Relaxed structures from a DFT study of the intrinsic stacking fault on (111) in a random zinc-blende GaAs0.25P0.75 alloy

They can include metastable forms and reference structures, such as a clean host or a free molecule. Learned potentials proposed many of the starting structures, and made any amorphous part.

The alloy (18 As, 72 Ga and 54 P atoms), relaxed in r2SCAN:
144
Lattice="11.6794 -6.7431 0 0 13.4863 0 -1.9466 1.1239 19.1051" pbc="T T T"
Ga 3.886 2.335 0.331
Ga 7.855 -4.529 0.42
Ga 5.891 -1.104 0.44
Ga 9.743 -1.134 0.404
Ga 11.613 2.205 0.433
Ga 0.014 2.258 0.366
Ga 7.788 2.257 0.398
Ga 1.934 5.629 0.354
Ga 5.849 5.635 0.419
Ga 9.737 5.603 0.411
Ga 1.889 12.382 0.448
Ga 3.891 8.93 0.453
P 5.854 -1.146 2.804
P 9.715 -1.117 2.787
As -0.016 2.232 2.812
As 3.905 2.259 2.773
P 7.808 2.259 2.774
P 9.732 5.6 2.805
As 1.943 5.653 2.808
P 5.868 5.655 2.798
P -0.025 8.99 2.812
P 3.899 8.988 2.825
P 7.79 8.984 2.802
P 1.923 12.322 2.813
Ga 3.886 -0.058 3.534
Ga 7.78 0.017 3.534
Ga 5.9 3.415 3.55
Ga 9.682 -3.342 3.615
Ga 9.729 3.371 3.605
Ga 7.812 6.75 3.6
Ga -0.064 6.773 3.626
Ga 3.948 6.77 3.637
Ga 1.934 10.083 3.59
Ga 5.85 10.096 3.581
Ga -0.007 13.421 3.634
Ga 1.943 3.382 3.67
P 9.734 -3.385 5.978
As 3.851 -0.019 5.961
As 7.825 -0.006 5.963
P 1.914 3.395 6.025
As 5.853 3.416 5.978
P 9.756 3.386 5.983
P 0.006 6.748 5.992
P 3.894 6.756 6.003
P 7.798 6.755 5.976
P 1.93 10.095 5.96
P 5.846 10.066 5.952
P -0.019 13.477 6
Ga 7.781 -2.311 6.74
Ga 3.898 11.158 6.727
Ga 5.835 1.119 6.755
Ga 1.88 1.157 6.799
Ga 9.797 1.161 6.806
Ga -0.034 4.511 6.783
Ga 3.845 4.528 6.8
Ga 7.852 4.539 6.8
Ga 5.849 7.843 6.785
Ga 1.946 7.872 6.76
Ga 9.729 7.865 6.769
Ga 0.012 11.237 6.775
P 9.74 7.85 9.144
P 1.939 7.864 9.133
P -0.013 11.231 9.145
As 7.811 -2.269 9.172
P 9.777 1.144 9.171
P 1.909 1.152 9.165
As 5.836 1.151 9.173
P -0.002 4.499 9.154
P 3.881 4.51 9.162
P 7.809 4.525 9.164
P 5.847 7.831 9.162
As 3.88 11.204 9.159
Ga -0.032 2.259 9.95
Ga 7.85 2.291 9.922
Ga 1.936 5.633 9.893
Ga 5.836 5.599 9.949
Ga 9.749 5.622 9.948
Ga 1.89 12.392 9.912
Ga 5.843 -1.124 10.012
Ga 9.787 -1.088 9.981
Ga 3.834 2.286 9.97
Ga 3.89 8.906 9.968
Ga 7.798 8.917 9.966
Ga 0.025 9.003 9.961
As 1.938 -1.119 12.345
P -0.032 2.251 12.321
P 3.887 2.255 12.336
As 1.939 5.639 12.328
P 5.839 5.623 12.327
P 9.733 5.629 12.32
P 0.001 8.996 12.336
P 3.903 8.966 12.332
P 7.798 8.974 12.322
P 5.85 -1.136 12.363
P 9.731 -1.128 12.355
As 7.791 2.253 12.353
Ga 9.726 -3.37 13.13
Ga -0.058 0.036 13.14
Ga 3.942 0.026 13.139
Ga 1.927 3.328 13.087
Ga 9.778 3.41 13.147
Ga 7.786 6.732 13.079
Ga 1.956 10.054 13.135
Ga 5.847 10.093 13.064
Ga 7.791 -0.052 13.162
Ga 5.794 3.406 13.155
Ga -0.052 6.777 13.162
Ga 3.944 6.761 13.162
As 5.844 -3.373 15.498
P 9.733 -3.361 15.509
P 3.907 0.007 15.501
P 7.793 0.007 15.532
As 1.947 3.377 15.511
P 5.844 3.359 15.529
P 9.743 3.361 15.51
P 3.889 6.747 15.532
As 7.796 6.726 15.517
P -0.012 6.775 15.527
P 1.931 10.099 15.498
P -0.012 13.48 15.501
Ga 9.777 -5.592 16.34
Ga 7.824 -2.22 16.335
Ga 1.945 1.067 16.267
Ga 5.838 1.116 16.327
Ga 9.729 1.137 16.315
Ga 7.801 4.432 16.33
Ga -0.045 4.539 16.299
Ga 3.945 4.522 16.336
Ga 1.946 7.87 16.321
Ga -0.009 11.231 16.26
Ga 3.846 11.259 16.26
Ga 5.804 7.843 16.368
P 9.715 -5.606 18.716
P 7.807 -2.245 18.711
As 1.943 1.134 18.707
P 5.864 1.135 18.715
P 9.715 1.118 18.699
P -0.021 4.527 18.669
P 3.917 4.53 18.71
P 7.776 4.485 18.712
P 1.953 7.845 18.705
P 5.853 7.85 18.74
As -0.026 11.218 18.711
As 3.911 11.22 18.707

The alloy (18 As, 72 Ga and 54 P atoms), relaxed in r2SCAN:
144
Lattice="11.6794 -6.7431 0 0 13.4863 0 0 -2.2477 19.1051" pbc="T T T"
Ga 7.851 -4.537 0.404
Ga 1.9 -1.098 0.398
Ga 5.888 -1.089 0.375
Ga 9.743 -1.123 0.393
Ga 11.618 2.207 0.438
Ga 0.016 2.257 0.418
Ga 3.892 2.329 0.354
Ga 7.785 2.263 0.41
Ga 1.93 5.626 0.415
Ga 5.845 5.621 0.428
Ga 9.738 5.604 0.404
Ga 3.882 8.925 0.44
P 7.804 -4.528 2.781
P 11.666 -4.487 2.797
As 1.92 -1.14 2.833
As 5.864 -1.124 2.804
P 9.757 -1.113 2.771
P 11.665 2.225 2.82
As 3.891 2.291 2.806
P 7.813 2.28 2.792
P 1.93 5.631 2.803
P 5.845 5.627 2.81
P 9.728 5.612 2.793
P 3.878 8.938 2.808
Ga 5.841 -3.446 3.535
Ga 9.723 -3.358 3.525
Ga 11.618 -6.714 3.621
Ga 7.856 0.045 3.558
Ga 11.677 -0.004 3.607
Ga 1.886 3.412 3.624
Ga 5.896 3.407 3.627
Ga 9.749 3.38 3.604
Ga 3.886 6.71 3.602
Ga 7.794 6.725 3.582
Ga 1.94 10.04 3.624
Ga 3.891 0.013 3.662
P 11.675 -6.757 5.983
As 5.801 -3.398 5.962
As 9.769 -3.379 5.957
P 3.861 0.025 6.019
As 7.804 0.045 5.984
P 1.953 3.38 5.991
P 5.843 3.388 5.996
P 9.742 3.385 5.98
P 3.879 6.722 5.967
P 7.791 6.694 5.954
P 0.024 6.754 5.985
P 1.929 10.101 5.994
Ga 9.724 -5.681 6.744
Ga 5.845 7.784 6.735
Ga 7.781 -2.254 6.755
Ga 3.828 -2.215 6.792
Ga 1.912 1.141 6.778
Ga 5.792 1.16 6.795
Ga 9.801 1.168 6.803
Ga 0.061 4.53 6.805
Ga 3.894 4.5 6.762
Ga 7.794 4.474 6.788
Ga 11.676 4.492 6.766
Ga 1.959 7.864 6.777
P 3.885 4.496 9.133
P 1.931 7.861 9.147
P 0.007 11.223 9.143
As 9.756 -5.638 9.175
P 3.854 -2.218 9.161
As 7.78 -2.218 9.173
P 1.943 1.13 9.15
P 5.826 1.143 9.158
P 9.754 1.156 9.166
P 0.041 4.516 9.17
P 7.793 4.464 9.164
As 5.826 7.834 9.165
Ga 1.914 -1.111 9.947
Ga 9.795 -1.08 9.922
Ga 7.781 2.23 9.949
Ga 3.882 2.264 9.889
Ga 0.015 8.995 9.95
Ga 3.835 9.022 9.913
Ga 7.789 -4.493 10.015
Ga 5.779 -1.082 9.967
Ga 0.054 2.285 9.98
Ga 5.836 5.535 9.972
Ga 9.746 5.547 9.967
Ga 1.97 5.631 9.961
P 1.916 -1.122 12.319
P 5.832 -1.117 12.335
As 3.887 2.268 12.323
P 7.786 2.251 12.326
P 1.947 5.619 12.337
P 5.852 5.592 12.335
P 9.75 5.6 12.325
P 0 8.997 12.32
As 3.885 8.992 12.347
P 7.801 -4.51 12.365
As 9.737 -1.123 12.352
P 0.001 2.241 12.355
Ga 11.677 -6.742 13.132
Ga 5.89 -3.347 13.137
Ga 3.872 -0.04 13.084
Ga 9.734 3.359 13.081
Ga 3.903 6.677 13.135
Ga 7.798 6.719 13.066
Ga 0.043 6.777 13.146
Ga 1.887 10.149 13.139
Ga 9.741 -3.426 13.165
Ga 7.74 0.035 13.151
Ga 1.896 3.401 13.165
Ga 5.889 3.387 13.163
P 5.855 -3.364 15.496
P 9.745 -3.365 15.536
P 0.004 0.016 15.513
As 3.888 0.017 15.507
P 7.79 -0.008 15.524
P 1.934 3.398 15.532
P 5.831 3.374 15.534
As 9.742 3.355 15.519
P 0.007 6.731 15.508
P 3.876 6.722 15.496
As 7.795 6.741 15.5
P 1.93 10.111 15.499
Ga 3.891 -2.295 16.242
Ga 1.936 7.858 16.25
Ga 9.775 -5.593 16.345
Ga 7.79 -2.249 16.316
Ga 5.889 1.148 16.337
Ga 9.748 1.06 16.333
Ga 1.9 1.169 16.325
Ga 0.003 4.508 16.321
Ga 3.887 4.492 16.331
Ga 5.791 7.884 16.252
Ga 0.041 11.275 16.341
Ga 7.746 4.467 16.366
P 9.761 -5.619 18.724
P 11.673 -2.254 18.707
As 3.888 -2.221 18.674
P 7.819 -2.223 18.699
P 9.724 1.112 18.718
P 1.925 1.156 18.705
P 5.862 1.151 18.713
P 3.892 4.461 18.719
P 7.793 4.468 18.736
P 11.658 4.52 18.717
As 1.918 7.845 18.697
As 5.854 7.844 18.696

The alloy (18 As, 72 Ga and 54 P atoms), relaxed in r2SCAN:
144
Lattice="11.6794 -6.7431 0 0 13.4863 0 1.9466 1.1239 19.1055" pbc="T T T"
Ga 3.894 2.327 0.349
Ga 7.775 2.256 0.338
Ga 11.693 -4.484 0.426
Ga 5.882 -1.104 0.444
Ga 9.736 -1.138 0.396
Ga 11.622 2.215 0.409
Ga 1.94 5.625 0.404
Ga 5.846 5.623 0.369
Ga 9.739 5.615 0.396
Ga 7.851 8.954 0.421
Ga 3.887 8.93 0.453
Ga 1.9 12.389 0.468
P 11.675 -4.495 2.807
P 5.835 -1.162 2.81
P 9.737 -1.152 2.776
As 3.872 2.245 2.8
As 7.797 2.244 2.779
P 11.693 2.252 2.78
P 1.927 5.631 2.787
P 9.765 5.648 2.784
As 5.838 5.651 2.817
P 3.879 8.989 2.826
P 7.805 8.992 2.804
P 1.936 12.351 2.84
Ga 11.663 0.01 3.526
Ga 9.79 3.412 3.55
Ga 9.739 -3.384 3.586
Ga 3.895 -0.057 3.62
Ga 7.788 -0.064 3.551
Ga 1.892 3.405 3.614
Ga 3.83 6.771 3.633
Ga 7.849 6.773 3.623
Ga 11.693 6.755 3.611
Ga 1.941 10.109 3.603
Ga 5.843 10.085 3.587
Ga 5.835 3.377 3.669
P 9.738 -3.417 5.956
P 3.879 -0.007 5.991
As 7.75 -0.021 5.973
As 11.714 -0.01 5.957
P 1.947 3.359 5.978
P 5.809 3.394 6.025
As 9.744 3.416 5.977
P 3.899 6.746 5.997
P 7.791 6.759 5.993
P 11.686 6.759 5.984
P 1.969 10.126 5.982
P 5.83 10.096 5.957
Ga 7.792 -2.328 6.736
Ga 11.673 -2.311 6.743
Ga 1.944 1.122 6.765
Ga 9.731 1.121 6.759
Ga 5.775 1.157 6.8
Ga 3.859 4.509 6.783
Ga 7.738 4.532 6.797
Ga 11.744 4.538 6.799
Ga 9.738 7.847 6.79
Ga 2.007 7.901 6.804
Ga 5.842 7.872 6.757
Ga 3.907 11.238 6.767
P 1.951 1.106 9.141
P 5.83 7.864 9.13
P 3.877 11.23 9.14
As 7.77 -2.282 9.165
As 11.701 -2.269 9.174
P 5.799 1.152 9.166
As 9.727 1.153 9.176
P 3.889 4.498 9.154
P 7.771 4.512 9.16
P 11.699 4.525 9.164
P 9.737 7.833 9.165
P 1.987 7.885 9.169
Ga 5.779 -1.095 9.912
Ga 3.858 2.258 9.948
Ga 11.743 2.29 9.924
Ga 5.827 5.633 9.891
Ga 1.962 12.364 9.947
Ga 11.691 -4.569 9.966
Ga 9.734 -1.123 10.013
Ga 7.725 2.288 9.969
Ga 9.727 5.6 9.95
Ga 1.999 5.654 9.981
Ga 7.78 8.906 9.971
Ga 3.917 9.002 9.959
P 11.696 -4.511 12.324
As 5.83 -1.12 12.345
P 3.861 2.25 12.319
P 7.78 2.257 12.336
As 5.835 5.64 12.326
P 9.736 5.624 12.328
P 3.898 8.993 12.336
P 7.799 8.968 12.333
P 1.95 12.37 12.319
P 9.747 -1.134 12.364
As 11.689 2.252 12.354
P 1.949 5.614 12.356
Ga 9.743 -3.391 13.064
Ga 3.836 0.037 13.141
Ga 7.834 0.026 13.135
Ga 5.817 3.328 13.084
Ga 1.944 3.373 13.134
Ga 11.684 6.734 13.079
Ga 5.851 10.054 13.135
Ga 1.996 10.15 13.15
Ga 11.689 -0.053 13.166
Ga 9.69 3.405 13.152
Ga 3.843 6.773 13.164
Ga 7.838 6.763 13.161
As 9.738 -3.37 15.498
P 3.879 -0.002 15.502
P 7.796 0.005 15.496
P 11.69 0.003 15.536
P 1.95 3.384 15.516
As 5.828 3.376 15.508
P 9.738 3.356 15.523
P 7.778 6.75 15.529
As 11.695 6.731 15.516
P 3.878 6.769 15.531
P 1.96 10.102 15.513
P 5.823 10.099 15.498
Ga 7.738 -2.228 16.262
Ga 11.721 -2.226 16.344
Ga 5.838 1.068 16.266
Ga 9.729 1.108 16.317
Ga 11.696 4.436 16.322
Ga 3.845 4.539 16.325
Ga 7.829 4.518 16.312
Ga 1.946 7.877 16.324
Ga 5.829 7.87 16.322
Ga 3.886 11.237 16.257
Ga 1.996 1.159 16.352
Ga 9.698 7.844 16.357
As 7.803 -2.267 18.711
P 11.706 -2.255 18.722
P 1.939 1.147 18.732
As 5.836 1.136 18.707
P 9.751 1.124 18.701
P 3.871 4.524 18.705
P 7.797 4.522 18.678
P 11.671 4.492 18.7
P 5.835 7.845 18.706
P 1.936 7.855 18.71
P 9.746 7.852 18.725
As 3.875 11.231 18.706

The alloy (18 As, 72 Ga and 54 P atoms), relaxed in r2SCAN:
144
Lattice="11.6794 -6.7431 0 0 13.4863 0 0 -2.2477 19.1051" pbc="T T T"
Ga 5.895 1.16 0.334
Ga 3.892 4.477 0.327
Ga 9.716 -5.615 0.386
Ga 7.845 -2.215 0.375
Ga 9.762 1.133 0.396
Ga 1.889 1.167 0.352
Ga 0.009 4.508 0.397
Ga 7.79 4.484 0.407
Ga 11.621 4.523 0.408
Ga 1.944 7.806 0.413
Ga 5.834 7.797 0.409
Ga 3.883 -2.242 0.463
P 7.808 -2.255 2.745
P 9.711 -5.631 2.769
P 3.878 -2.266 2.821
P 11.672 -2.224 2.779
As 1.912 1.119 2.797
As 5.866 1.117 2.779
P 9.771 1.128 2.778
As 3.895 4.516 2.78
P 7.811 4.496 2.792
P 11.658 4.483 2.792
P 1.94 7.876 2.797
P 5.843 7.862 2.783
Ga 5.853 -3.37 3.511
Ga 9.74 -3.379 3.514
Ga 7.864 -0.032 3.542
Ga 11.609 -6.783 3.605
Ga 3.891 -0.044 3.631
Ga 1.897 3.406 3.635
Ga 5.891 3.4 3.637
Ga 9.736 3.36 3.597
Ga 0.011 6.749 3.599
Ga 7.781 6.736 3.575
Ga 3.888 6.809 3.606
Ga 1.926 10.114 3.594
P 11.675 -6.773 5.98
As 5.806 -3.383 5.954
As 9.773 -3.386 5.958
P 3.86 0.018 6.005
As 7.802 0.029 5.98
P 1.958 3.381 6.006
P 5.837 3.388 6.011
P 9.739 3.377 5.983
P 3.881 6.743 5.979
P 7.789 6.693 5.957
P 0.028 6.758 5.987
P 1.924 10.117 5.984
Ga 9.727 -5.689 6.743
Ga 5.85 7.798 6.738
Ga 7.788 -2.26 6.772
Ga 3.828 -2.213 6.795
Ga 1.911 1.133 6.774
Ga 5.79 1.151 6.79
Ga 9.797 1.16 6.803
Ga 0.062 4.531 6.808
Ga 3.894 4.512 6.77
Ga 7.793 4.471 6.792
Ga 11.671 4.486 6.78
Ga 1.957 7.88 6.778
P 1.945 1.124 9.147
P 3.885 4.499 9.141
P 1.93 7.866 9.148
As 9.757 -5.643 9.175
P 3.854 -2.22 9.162
As 7.783 -2.224 9.187
P 5.824 1.137 9.155
P 9.752 1.151 9.167
P 0.042 4.516 9.172
P 7.792 4.462 9.168
As 5.828 7.839 9.168
P 0.004 11.218 9.153
Ga 1.914 -1.113 9.949
Ga 9.797 -1.082 9.929
Ga 7.779 2.227 9.948
Ga 3.882 2.261 9.888
Ga 3.835 9.024 9.915
Ga 7.793 -4.498 10.023
Ga 5.778 -1.085 9.97
Ga 0.056 2.282 9.978
Ga 5.837 5.539 9.974
Ga 9.743 5.545 9.974
Ga 1.969 5.635 9.964
Ga 0.012 8.991 9.957
P 1.916 -1.119 12.321
P 5.833 -1.114 12.337
As 3.887 2.268 12.324
P 7.785 2.253 12.325
P 11.678 2.256 12.327
P 1.947 5.625 12.34
P 5.852 5.598 12.338
P 9.745 5.604 12.33
As 3.885 8.998 12.348
P 7.802 -4.508 12.373
As 9.741 -1.119 12.359
P 0.002 2.243 12.352
Ga 11.676 -6.741 13.131
Ga 5.891 -3.344 13.14
Ga 3.873 -0.041 13.091
Ga 9.73 3.36 13.083
Ga 3.903 6.684 13.136
Ga 7.796 6.722 13.08
Ga 1.887 10.151 13.141
Ga 9.745 -3.424 13.167
Ga 7.742 0.036 13.151
Ga 1.896 3.403 13.162
Ga 5.889 3.39 13.161
Ga 0.045 6.781 13.159
P 5.858 -3.363 15.5
P 9.752 -3.369 15.536
P 0.002 0.01 15.511
As 3.89 0.006 15.516
P 7.793 -0.013 15.523
P 1.934 3.395 15.528
P 5.829 3.373 15.531
As 9.734 3.353 15.521
P 0.009 6.73 15.524
P 3.875 6.728 15.498
As 7.791 6.742 15.517
P 1.928 10.111 15.501
Ga 9.779 -5.594 16.343
Ga 3.892 -2.307 16.253
Ga 7.799 -2.254 16.311
Ga 5.892 1.145 16.323
Ga 9.744 1.062 16.333
Ga 1.899 1.163 16.312
Ga 0.007 4.503 16.323
Ga 3.884 4.498 16.316
Ga 1.939 7.865 16.257
Ga 5.786 7.892 16.262
Ga 0.034 11.268 16.335
Ga 7.74 4.466 16.367
P 9.764 -5.617 18.709
As 3.889 -2.234 18.677
P 7.83 -2.229 18.68
P 1.925 1.148 18.675
P 5.862 1.146 18.682
P 9.719 1.116 18.706
P -0.001 4.487 18.698
P 3.888 4.472 18.687
P 7.785 4.471 18.726
P 11.65 4.51 18.698
As 1.925 7.856 18.697
As 5.848 7.856 18.698

The alloy (18 As, 72 Ga and 54 P atoms), relaxed in r2SCAN:
144
Lattice="11.6794 -6.7431 0 0 13.4863 0 1.9466 1.1239 19.1054" pbc="T T T"
Ga 5.893 1.16 0.331
Ga 3.891 4.48 0.325
Ga 7.844 -2.225 0.396
Ga 11.681 -2.248 0.398
Ga 9.754 1.13 0.373
Ga 1.89 1.163 0.352
Ga 7.783 4.492 0.399
Ga 11.628 4.528 0.398
Ga 1.952 7.809 0.399
Ga 5.835 7.803 0.421
Ga 9.715 7.873 0.396
Ga 3.892 11.24 0.479
P 9.759 1.123 2.744
P 7.807 -2.271 2.775
P 11.661 -2.244 2.779
As 1.913 1.112 2.796
As 5.864 1.121 2.774
As 3.893 4.521 2.779
P 7.8 4.511 2.782
P 11.67 4.493 2.779
P 1.955 7.882 2.777
P 5.844 7.871 2.8
P 9.71 7.858 2.783
P 3.891 11.214 2.84
Ga 7.857 -0.035 3.533
Ga 11.695 0.007 3.519
Ga 9.735 3.365 3.523
Ga 9.736 -3.392 3.576
Ga 3.895 -0.046 3.635
Ga 1.901 3.399 3.627
Ga 5.889 3.404 3.633
Ga 7.779 6.746 3.596
Ga 11.607 6.708 3.614
Ga 3.892 6.811 3.615
Ga 1.928 10.113 3.593
Ga 5.855 10.111 3.583
P 9.739 -3.424 5.957
P 3.878 -0.001 6.009
As 7.759 -0.018 5.968
As 11.719 -0.01 5.961
P 1.95 3.357 5.995
P 5.814 3.401 6.006
As 9.733 3.403 5.968
P 11.674 6.746 5.993
P 3.911 6.758 5.993
P 7.775 6.752 5.986
P 1.966 10.129 5.983
P 5.835 10.101 5.965
Ga 7.799 -2.325 6.739
Ga 11.673 -2.313 6.748
Ga 1.935 1.118 6.774
Ga 9.734 1.117 6.774
Ga 5.783 1.166 6.795
Ga 3.867 4.516 6.778
Ga 7.736 4.529 6.8
Ga 11.733 4.527 6.8
Ga 9.727 7.839 6.788
Ga 2.012 7.903 6.803
Ga 5.845 7.878 6.771
Ga 3.908 11.24 6.773
P 1.949 1.104 9.149
P 3.895 4.501 9.15
P 5.833 7.869 9.142
P 3.878 11.232 9.145
As 7.774 -2.279 9.169
As 11.703 -2.269 9.178
P 5.803 1.156 9.163
As 9.732 1.152 9.189
P 7.772 4.513 9.161
P 11.696 4.52 9.164
P 9.732 7.832 9.165
P 1.991 7.887 9.169
Ga 5.781 -1.091 9.911
Ga 3.86 2.26 9.946
Ga 11.747 2.289 9.93
Ga 5.83 5.635 9.895
Ga 1.958 12.361 9.949
Ga 11.686 -4.571 9.969
Ga 9.737 -1.124 10.022
Ga 7.726 2.289 9.974
Ga 9.726 5.599 9.95
Ga 2.003 5.655 9.978
Ga 7.782 8.909 9.978
Ga 3.917 9.004 9.965
P 11.689 -4.513 12.327
As 5.829 -1.119 12.345
P 3.86 2.25 12.319
P 7.778 2.255 12.34
As 5.833 5.637 12.329
P 9.731 5.622 12.326
P 3.893 8.994 12.342
P 7.797 8.967 12.34
P 1.943 12.367 12.323
P 9.746 -1.138 12.372
As 11.688 2.25 12.36
P 1.948 5.613 12.353
Ga 9.741 -3.394 13.078
Ga 3.831 0.036 13.138
Ga 7.835 0.025 13.139
Ga 5.817 3.327 13.092
Ga 1.94 3.373 13.13
Ga 11.676 6.731 13.081
Ga 5.849 10.055 13.136
Ga 11.69 -0.055 13.167
Ga 9.689 3.405 13.153
Ga 3.842 6.773 13.164
Ga 7.836 6.76 13.162
Ga 1.992 10.151 13.161
As 9.737 -3.369 15.514
P 3.874 0.001 15.499
P 7.803 0.009 15.499
P 11.699 0.005 15.537
P 1.948 3.386 15.51
As 5.836 3.377 15.518
P 9.742 3.358 15.525
P 7.78 6.747 15.531
As 11.682 6.729 15.519
P 3.885 6.769 15.53
P 1.959 10.105 15.526
P 5.825 10.103 15.498
Ga 7.734 -2.221 16.264
Ga 11.723 -2.221 16.343
Ga 5.838 1.064 16.256
Ga 9.743 1.113 16.311
Ga 1.98 1.158 16.333
Ga 11.692 4.438 16.332
Ga 3.846 4.536 16.313
Ga 7.839 4.517 16.321
Ga 1.957 7.875 16.324
Ga 5.836 7.872 16.314
Ga 3.889 11.241 16.256
Ga 9.688 7.843 16.368
As 7.797 -2.259 18.703
P 11.704 -2.248 18.71
P 1.915 1.143 18.696
As 5.835 1.13 18.682
P 9.769 1.132 18.68
P 3.87 4.518 18.677
P 7.805 4.518 18.678
P 11.665 4.493 18.703
P 5.842 7.845 18.685
P 1.948 7.853 18.698
P 9.731 7.85 18.728
As 3.878 11.232 18.694

The alloy (18 As, 72 Ga and 54 P atoms), relaxed in r2SCAN:
144
Lattice="11.6794 -6.7431 0 0 13.4863 0 -1.9466 1.1239 19.1047" pbc="T T T"
Ga 1.882 1.17 0.34
Ga 5.903 1.156 0.312
Ga 3.886 4.482 0.317
Ga 9.716 -5.61 0.398
Ga 7.847 -2.224 0.396
Ga 9.763 1.133 0.393
Ga 0.001 4.504 0.41
Ga 7.799 4.492 0.399
Ga 11.621 4.525 0.41
Ga 1.945 7.801 0.413
Ga 5.836 7.799 0.418
Ga 3.893 11.229 0.464
As 5.879 1.113 2.747
P 7.81 -2.271 2.775
As 1.898 1.126 2.78
P 9.773 1.13 2.774
P -0.022 4.513 2.796
As 3.882 4.525 2.767
P 7.826 4.512 2.781
P 1.942 7.87 2.796
P 5.843 7.863 2.797
P 9.71 7.864 2.787
P -0.022 11.233 2.795
P 3.892 11.197 2.82
Ga 3.888 -0.047 3.547
Ga 7.871 -0.036 3.536
Ga 5.861 -3.385 3.575
Ga 9.738 -3.387 3.586
Ga 1.894 3.408 3.637
Ga 5.895 3.408 3.559
Ga 9.737 3.361 3.597
Ga 0.01 6.749 3.598
Ga 7.782 6.747 3.595
Ga 3.891 6.81 3.62
Ga 1.922 10.109 3.582
Ga -0.074 13.453 3.617
P 9.746 -3.397 5.969
As 3.851 -0.014 5.978
As 7.837 -0.017 5.972
P 1.904 3.402 6.009
As 5.848 3.415 5.991
P 9.757 3.382 5.986
P 0.02 6.746 5.984
P 3.882 6.767 6
P 7.793 6.753 5.982
P 1.927 10.101 5.965
P 5.85 10.066 5.957
P -0.031 13.482 5.997
Ga 7.792 -2.322 6.742
Ga 3.899 11.16 6.733
Ga 5.842 1.116 6.764
Ga 1.872 1.165 6.794
Ga 9.807 1.155 6.804
Ga -0.035 4.512 6.787
Ga 3.835 4.534 6.793
Ga 7.851 4.536 6.805
Ga 5.843 7.843 6.787
Ga 1.943 7.88 6.774
Ga 9.723 7.863 6.782
Ga 0.008 11.243 6.777
P 1.935 7.869 9.144
P -0.017 11.235 9.148
As 7.814 -2.274 9.174
P 9.781 1.144 9.17
P 1.903 1.156 9.162
As 5.838 1.151 9.181
P -0.003 4.5 9.156
P 3.874 4.513 9.157
P 7.807 4.525 9.167
P 5.843 7.833 9.164
P 9.735 7.85 9.155
As 3.879 11.205 9.164
Ga 1.888 -1.09 9.911
Ga 7.854 2.29 9.924
Ga 1.934 5.635 9.896
Ga 5.832 5.599 9.947
Ga 5.845 -1.127 10.014
Ga 9.788 -1.088 9.982
Ga -0.035 2.261 9.954
Ga 3.831 2.288 9.967
Ga 9.746 5.621 9.956
Ga 3.889 8.908 9.975
Ga 7.794 8.915 9.974
Ga 0.023 9.007 9.968
As 1.939 -1.118 12.346
P -0.03 2.25 12.324
P 3.888 2.255 12.335
As 1.942 5.637 12.33
P 5.839 5.621 12.324
P 9.733 5.625 12.327
P 0.003 8.995 12.343
P 3.907 8.967 12.338
P 7.799 8.972 12.33
P 5.857 -1.139 12.366
P 9.737 -1.131 12.354
As 7.797 2.25 12.356
Ga 9.728 -3.371 13.132
Ga -0.059 0.035 13.142
Ga 3.946 0.025 13.138
Ga 1.927 3.328 13.094
Ga 7.783 6.73 13.082
Ga 1.958 10.056 13.136
Ga 5.85 10.093 13.077
Ga 7.799 -0.055 13.164
Ga 5.797 3.405 13.15
Ga 9.779 3.407 13.159
Ga -0.05 6.774 13.164
Ga 3.944 6.761 13.162
As 5.844 -3.369 15.513
P 9.731 -3.359 15.511
P 3.91 0.011 15.499
P 7.805 0.004 15.534
As 1.941 3.379 15.52
P 5.846 3.358 15.523
P 9.741 3.36 15.524
P 3.883 6.749 15.531
As 7.783 6.726 15.519
P -0.012 6.771 15.529
P 1.929 10.105 15.498
P -0.022 13.484 15.502
Ga 9.761 -5.589 16.333
Ga 7.83 -2.22 16.344
Ga 1.942 1.064 16.256
Ga 5.854 1.114 16.31
Ga 9.739 1.131 16.324
Ga 7.797 4.434 16.331
Ga -0.052 4.539 16.309
Ga 3.946 4.52 16.323
Ga 1.939 7.875 16.314
Ga -0.009 11.238 16.259
Ga 3.842 11.266 16.26
Ga 5.793 7.844 16.368
P 7.814 -2.246 18.713
As 1.94 1.13 18.68
P 5.889 1.132 18.679
P 9.732 1.111 18.701
P -0.028 4.523 18.671
P 3.917 4.522 18.68
P 7.776 4.487 18.702
P 1.945 7.848 18.684
P 5.84 7.85 18.728
P 9.697 7.882 18.696
As -0.022 11.225 18.699
As 3.91 11.224 18.697
